Relaxed structures from a DFT study of these cases:
- MoCl5 adsorbed on a full inhibitor layer of hexafluoroacetylacetone (enol) (bound by Hhfac + NH2* → C5HO2F6* + NH3; 1.7 per nm²) on amorphous Si3N4 with 4.3 NH2 and 4.3 NH per nm²
- the reaction N-H* + MoCl5 → N-MoCl4* + HCl at a full inhibitor layer of hexafluoroacetylacetone (enol) (bound by Hhfac + NH2* → C5HO2F6* + NH3; 1.7 per nm²) on amorphous Si3N4 with 4.3 NH2 and 4.3 NH per nm²
- the reaction [C5HF6O2]* + MoCl5 → Cl* + [C5HF6O2]MoCl4 at a full inhibitor layer of hexafluoroacetylacetone (enol) (bound by Hhfac + NH2* → C5HO2F6* + NH3; 1.7 per nm²) on amorphous Si3N4 with 4.3 NH2 and 4.3 NH per nm²
- MoCl5 adsorbed on a full inhibitor layer of hexafluoroacetylacetone (enol) (bound by Hhfac + NH2* → C5HO2F6* + NH3; 1.7 per nm²), less one molecule per cell, on amorphous Si3N4 with 4.3 NH2 and 4.3 NH per nm²
- the reaction N-H* + MoCl5 → N-MoCl4* + HCl at a full inhibitor layer of hexafluoroacetylacetone (enol) (bound by Hhfac + NH2* → C5HO2F6* + NH3; 1.7 per nm²), less one molecule per cell, on amorphous Si3N4 with 4.3 NH2 and 4.3 NH per nm²
- the reaction [C5HF6O2]* + MoCl5 → Cl* + [C5HF6O2]MoCl4 at a full inhibitor layer of hexafluoroacetylacetone (enol) (bound by Hhfac + NH2* → C5HO2F6* + NH3; 1.7 per nm²), less one molecule per cell, on amorphous Si3N4 with 4.3 NH2 and 4.3 NH per nm²

They can include metastable forms and reference structures, such as a clean host or a free molecule. Learned potentials proposed many of the starting structures, and made any amorphous part.

A slab (C5Cl5F6H27MoN45O2Si31, net moment 1 μB), relaxed in r2SCAN+rVV10 with the first 39 atoms held:
122
Lattice="10.7284 0 0 0.5929 10.8538 0 0 0 25" pbc="T T F"
H 2.188 4.547 6
H 5.754 2.33 6.18
H 10.494 4.261 6.169
H 3.997 7.335 6.398
H 6.981 8.052 6.418
H 3.483 2.948 6.589
H 6.258 10.457 6.727
H 5.228 4.859 6.786
Si 1.007 4.577 6.898
H 1.956 8.568 7.009
H 10.335 1.802 7.179
N 3.734 6.919 7.282
Si 5.192 1.868 7.478
N 3.711 2.662 7.536
N 8.811 6.255 7.483
H 2.967 10.382 7.474
N 5.474 0.144 7.553
H 8.732 0.884 7.606
H 11.187 8.916 7.608
N 0.959 6.191 7.706
Si 7.428 7.49 7.714
N 8.138 0.096 7.828
Si 4.791 5.75 7.882
Si 2.231 7.385 7.867
N 10.335 8.554 8.019
N 1.193 3.546 8.275
Si 10.277 6.88 8.401
N 3.258 10.443 8.433
Si 10.619 2.415 8.501
N 6.178 6.616 8.522
Si 6.697 0.455 8.707
N 6.376 2.136 8.839
Si 2.889 3.427 8.774
Si 9.291 9.658 8.783
Si 8.696 4.95 8.914
N 7.897 8.588 8.904
N 9.094 3.269 8.985
N 3.942 4.813 9.137
N 2.371 7.853 9.543
Si 2.267 0.798 9.615
N 0.545 1.135 9.562
Si 3.479 9.252 9.625
Si 7.498 3.027 9.84
N 9.793 5.971 9.781
N 7.266 4.739 9.874
N 3.075 2.265 10.005
N 4.987 8.632 10.006
Si 6.657 8.913 10.051
Si 6.43 6.198 10.227
N 7.102 10.531 10.345
N 9.642 10.533 10.313
Si 3.916 5.094 10.826
N 3.454 10.551 10.8
Si 10.525 0.268 10.899
Si 1.959 7.061 11.108
N 7.045 7.584 11.098
N 5.006 6.288 11.228
N 2.291 5.342 11.272
Si 10.022 5.743 11.438
N 7.793 2.469 11.46
Si 8.424 10.347 11.518
Si 3.655 2.456 11.635
N 4.63 3.801 11.613
Si 4.707 7.934 11.635
N 0.968 9.673 11.592
N 10.519 4.11 11.774
N 11.102 7.049 11.76
N 3.035 7.989 12.143
N 4.748 1.274 12.233
N 10.494 1.358 12.275
Si 9.439 2.782 12.282
Si 4.4 10.707 12.266
Si 1.428 4.259 12.385
Si 10.627 8.579 12.416
N 8.954 8.867 12.351
H 5.087 4.014 12.499
N 8.693 5.999 12.482
Si 6.461 1.788 12.559
N 2.214 2.708 12.595
Si 7.923 7.507 12.56
N 5.28 9.272 12.584
Si 2.137 9.356 12.832
N 7.393 0.4 12.9
Si 1.284 1.385 13.22
H 8.628 5.349 13.258
N 2.936 10.827 13.276
H 5.628 9.112 13.522
N 6.207 2.914 13.82
H 7.895 10.723 13.755
N 9.072 3.241 13.911
N 0.852 8.82 13.859
N 1.32 4.91 13.978
H 1.226 5.913 14.06
N 7.097 7.589 14.056
H 7.014 3.411 14.176
H 9.875 3.706 14.33
F 4.396 5.878 14.399
H 8.815 2.477 14.527
H 5.559 2.646 14.549
H 6.878 6.73 14.537
H 1.976 4.553 14.655
H 0.892 8.234 14.677
H 7.37 8.288 14.733
Cl 0.83 1.705 15.205
Cl 5.549 10.8 15.511
C 4.533 5.785 15.732
F 5.773 5.359 15.989
F 3.675 4.854 16.17
C 4.274 7.145 16.393
O 5.29 7.888 16.471
H 2.185 6.755 16.692
C 2.987 7.469 16.8
F 11.123 8.377 17.055
C 2.728 8.735 17.318
Cl 7.86 9.212 17.304
O 3.587 9.634 17.532
Mo 5.638 9.63 17.556
F 1.043 10.382 17.57
C 1.298 9.095 17.747
Cl 5.129 0.665 18.766
F 1.148 8.799 19.044
Cl 5.427 8.249 19.409

A slab (ClH26N45Si31), relaxed in r2SCAN+rVV10 with the first 39 atoms held:
103
Lattice="10.7284 0 0 0.5929 10.8538 0 0 0 25" pbc="T T F"
H 2.188 4.547 6
H 5.754 2.33 6.18
H 10.494 4.261 6.169
H 3.997 7.335 6.398
H 6.981 8.052 6.418
H 3.483 2.948 6.589
H 6.258 10.457 6.727
H 5.228 4.859 6.786
Si 1.007 4.577 6.898
H 1.956 8.568 7.009
H 10.335 1.802 7.179
N 3.734 6.919 7.282
Si 5.192 1.868 7.478
N 3.711 2.662 7.536
N 8.811 6.255 7.483
H 2.967 10.382 7.474
N 5.474 0.144 7.553
H 8.732 0.884 7.606
H 11.187 8.916 7.608
N 0.959 6.191 7.706
Si 7.428 7.49 7.714
N 8.138 0.096 7.828
Si 4.791 5.75 7.882
Si 2.231 7.385 7.867
N 10.335 8.554 8.019
N 1.193 3.546 8.275
Si 10.277 6.88 8.401
N 3.258 10.443 8.433
Si 10.619 2.415 8.501
N 6.178 6.616 8.522
Si 6.697 0.455 8.707
N 6.376 2.136 8.839
Si 2.889 3.427 8.774
Si 9.291 9.658 8.783
Si 8.696 4.95 8.914
N 7.897 8.588 8.904
N 9.094 3.269 8.985
N 3.942 4.813 9.137
N 2.371 7.853 9.543
Si 2.262 0.796 9.617
N 0.539 1.137 9.564
Si 3.485 9.26 9.629
Si 7.5 3.028 9.839
N 9.795 5.969 9.783
N 7.275 4.739 9.893
N 3.07 2.266 10.007
N 4.98 8.625 9.997
Si 6.638 8.918 10.038
Si 6.423 6.198 10.215
N 7.103 10.531 10.344
N 9.647 10.52 10.318
Si 3.919 5.093 10.825
N 3.431 10.56 10.806
Si 10.53 0.26 10.9
Si 1.966 7.063 11.101
N 7.028 7.591 11.101
N 5.012 6.28 11.245
N 2.293 5.338 11.27
Si 10.033 5.743 11.439
N 7.797 2.456 11.458
Si 8.426 10.335 11.512
Si 3.654 2.45 11.632
N 4.63 3.793 11.608
Si 4.708 7.941 11.612
N 0.968 9.672 11.608
N 10.524 4.109 11.782
N 11.111 7.046 11.759
N 3.039 7.987 12.141
N 4.744 1.27 12.248
N 10.497 1.353 12.28
Si 9.445 2.776 12.276
Si 4.385 10.704 12.259
Si 1.437 4.257 12.385
Si 10.637 8.569 12.424
N 8.96 8.857 12.37
Si 6.462 1.776 12.546
H 5.102 4.01 12.482
N 8.727 6.021 12.507
Si 7.918 7.506 12.543
N 2.217 2.703 12.604
N 5.262 9.275 12.588
Si 2.145 9.354 12.84
N 7.391 0.387 12.899
Si 1.289 1.375 13.22
H 8.563 5.318 13.218
N 2.943 10.823 13.307
H 5.77 9.12 13.452
H 7.891 10.683 13.735
N 6.219 2.895 13.819
N 9.066 3.236 13.907
N 0.861 8.802 13.87
N 1.353 4.918 13.978
H 1.263 5.922 14.048
N 7.033 7.629 14.034
H 7.025 3.379 14.195
H 6.391 6.873 14.243
H 9.866 3.714 14.319
H 8.839 2.459 14.517
H 5.5 2.701 14.498
H 2.017 4.571 14.654
H 0.939 8.181 14.66
H 7.62 7.779 14.844
Cl 0.816 1.712 15.212

A molecule (C5Cl4F6HMoO2, net moment 1 μB), relaxed in r2SCAN+rVV10:
19
C5Cl4F6HMoO2
O 1.277 -0.849 0.204
C 0.088 -1.272 0.216
C -1.055 -0.503 0.037
C -0.945 0.869 -0.15
O 0.13 1.529 -0.203
C -2.199 1.738 -0.302
F -2.261 2.623 0.697
F -3.314 1 -0.281
F -2.156 2.405 -1.457
C -0.02 -2.779 0.473
F 0.671 -3.45 -0.451
F 0.484 -3.072 1.674
F -1.29 -3.195 0.435
H -2.026 -0.966 0.067
Mo 2.115 0.995 -0.145
Cl 4.163 0.097 -0.037
Cl 2.7 3.118 -0.552
Cl 1.877 1.268 2.138
Cl 1.759 0.442 -2.364

A slab (C5F6H27N45O2Si31), relaxed in r2SCAN+rVV10 with the first 39 atoms held:
116
Lattice="10.7284 0 0 0.5929 10.8538 0 0 0 25" pbc="T T F"
H 2.188 4.547 6
H 5.754 2.33 6.18
H 10.494 4.261 6.169
H 3.997 7.335 6.398
H 6.981 8.052 6.418
H 3.483 2.948 6.589
H 6.258 10.457 6.727
H 5.228 4.859 6.786
Si 1.007 4.577 6.898
H 1.956 8.568 7.009
H 10.335 1.802 7.179
N 3.734 6.919 7.282
Si 5.192 1.868 7.478
N 3.711 2.662 7.536
N 8.811 6.255 7.483
H 2.967 10.382 7.474
N 5.474 0.144 7.553
H 8.732 0.884 7.606
H 11.187 8.916 7.608
N 0.959 6.191 7.706
Si 7.428 7.49 7.714
N 8.138 0.096 7.828
Si 4.791 5.75 7.882
Si 2.231 7.385 7.867
N 10.335 8.554 8.019
N 1.193 3.546 8.275
Si 10.277 6.88 8.401
N 3.258 10.443 8.433
Si 10.619 2.415 8.501
N 6.178 6.616 8.522
Si 6.697 0.455 8.707
N 6.376 2.136 8.839
Si 2.889 3.427 8.774
Si 9.291 9.658 8.783
Si 8.696 4.95 8.914
N 7.897 8.588 8.904
N 9.094 3.269 8.985
N 3.942 4.813 9.137
N 2.371 7.853 9.543
N 0.537 1.092 9.503
Si 2.264 0.803 9.601
Si 3.491 9.265 9.631
Si 7.493 3.036 9.827
N 9.797 6.004 9.81
N 7.274 4.744 9.88
N 3.018 2.294 10.042
N 4.988 8.63 10
Si 6.647 8.916 10.041
Si 6.427 6.2 10.216
N 9.675 10.435 10.33
N 7.11 10.538 10.334
Si 3.868 5.111 10.83
N 3.446 10.574 10.778
Si 10.55 0.233 10.862
Si 1.937 7.082 11.105
N 7.041 7.593 11.105
N 5.012 6.268 11.224
N 2.225 5.35 11.264
N 7.769 2.491 11.446
Si 10.007 5.808 11.482
Si 8.412 10.368 11.513
Si 4.726 7.925 11.606
Si 3.559 2.454 11.699
N 4.478 3.832 11.712
N 10.479 4.174 11.834
N 1.042 9.749 11.779
N 11.099 7.136 11.875
N 10.442 1.412 12.106
N 3.047 7.948 12.099
N 4.732 1.305 12.223
Si 9.415 2.798 12.244
Si 4.407 10.722 12.21
Si 1.388 4.24 12.419
Si 10.611 8.701 12.425
N 8.928 8.91 12.418
Si 6.431 1.824 12.529
H 5.027 4.042 12.541
N 8.671 6.041 12.52
Si 7.886 7.54 12.59
N 5.287 9.286 12.557
N 2.094 2.637 12.691
N 7.357 0.436 12.875
Si 1.153 1.19 13.131
Si 2.371 9.234 13.066
N 2.414 0 13.265
H 8.636 5.416 13.315
H 5.464 9.106 13.538
H 7.804 10.727 13.698
N 6.22 2.953 13.801
N 9.119 3.108 13.928
N 1.359 4.884 14.025
H 1.161 5.871 14.11
N 7.048 7.591 14.078
N 0.785 9.001 14.086
H 7.067 3.363 14.18
H 9.891 3.61 14.358
O 0.233 0.63 14.479
H 8.921 2.284 14.486
H 5.539 2.733 14.512
H 6.607 6.778 14.479
O 3.259 8.605 14.519
H 2.165 4.661 14.594
H 0.854 8.2 14.715
H 7.213 8.303 14.77
C 0.855 10.228 15.075
F 9.187 10.35 15.228
C 3.07 9.229 15.663
C 10.302 10.144 15.938
C 2.024 9.999 15.993
F 5.358 9.596 16.075
F 10.191 8.93 16.507
C 4.235 9.042 16.602
F 4.511 7.739 16.792
F 9.738 0.203 16.914
H 1.997 10.511 16.943
F 4.046 9.6 17.802
